Relaxed crystal structures

SiO2 (Cc), relaxed in r2SCAN:
{"group": "Cc", "cell": {"a": 5.053, "b": 8.613, "c": 8.278, "beta": 91.92}, "sites": [["Si", "4a", 0.006, 0.3739, 0.0625], ["Si", "4a", 0.0033, 0.7098, 0.9368], ["O", "4a", 0.0442, 0.3279, 0.2495], ["O", "4a", 0.0654, 0.5569, 0.0444], ["O", "4a", 0.7064, 0.3439, 0.9966], ["O", "4a", 0.2049, 0.2709, 0.958]]}

SiO2 (Cc), relaxed in r2SCAN:
{"group": "Cc", "cell": {"a": 8.603, "b": 5.08, "c": 10.08, "beta": 125.14}, "sites": [["Si", "4a", 0.9233, 0.0294, 0.8125], ["Si", "4a", 0.1735, 1.0241, 0.6872], ["O", "4a", -0.0015, 0.0159, 0.0002], ["O", "4a", 0.0982, 0.9712, 0.7991], ["O", "4a", 0.8428, 0.3192, 0.7397], ["O", "4a", 0.7539, 0.8192, 0.71]]}

SiO2 (Cc), relaxed in PBEsol:
{"group": "Cc", "cell": {"a": 5.071, "b": 8.695, "c": 8.354, "beta": 91.63}, "sites": [["Si", "4a", 0.006, 0.3689, 0.0625], ["Si", "4a", 0.0038, 0.7046, 0.937], ["O", "4a", 0.0458, 0.3277, 0.2496], ["O", "4a", 0.0653, 0.5505, 0.0403], ["O", "4a", 0.706, 0.3373, 0.9994], ["O", "4a", 0.2048, 0.2645, 0.9598]]}

Si2O3 (P-62c), relaxed in r2SCAN:
{"group": "P-62c", "cell": {"a": 5.055, "c": 6.956}, "sites": [["Si", "4f", "1/3", "2/3", 0.0819], ["O", "6g", 0.4141, 0, 0]]}

Si2O3 (P6322), relaxed in r2SCAN:
{"group": "P6_322", "cell": {"a": 5.04, "c": 6.935}, "sites": [["Si", "4f", "1/3", "2/3", 0.082], ["O", "6g", 0.4098, 0, 0]]}

SiO2 (P-4), relaxed in PBEsol:
{"group": "P-4", "cell": {"a": 9.575, "c": 6.418}, "sites": [["Si", "1a", 0, 0, 0], ["Si", "1c", 0.5, 0.5, 0], ["Si", "4h", 0.836, 0.1038, 0.3806], ["Si", "4h", 0.6092, 0.3397, 0.3806], ["O", "4h", 0.6959, 0.196, 0.3788], ["O", "4h", 0.9653, 0.1926, 0.4788], ["O", "4h", 0.8735, 0.0587, 0.1435], ["O", "4h", 0.6903, 0.4549, 0.5227], ["O", "4h", 0.5936, 0.3966, 0.1436]]}

SiO2 (Pm), relaxed in r2SCAN:
{"group": "Pm", "cell": {"a": 5.006, "b": 16.59, "c": 5.001, "beta": 119.28}, "sites": [["Si", "2c", 0.2969, 0.0935, 0.7165], ["Si", "2c", 0.6274, 0.1561, 0.3773], ["Si", "2c", 0.6811, 0.3433, 0.2711], ["Si", "2c", 0.341, 0.4062, 0.6029], ["O", "1a", 0.3848, 0, 0.7182], ["O", "1b", 0.3225, 0.5, 0.6751], ["O", "2c", 0.5048, 0.1473, 0.6201], ["O", "2c", 0.365, 0.1219, 0.0524], ["O", "2c", 0.9367, 0.105, 0.482], ["O", "2c", 0.6966, 0.2495, 0.3547], ["O", "2c", 0.5841, 0.3954, 0.4824], ["O", "2c", 0.0138, 0.3739, 0.3379], ["O", "2c", 0.4407, 0.3551, 0.9119]]}
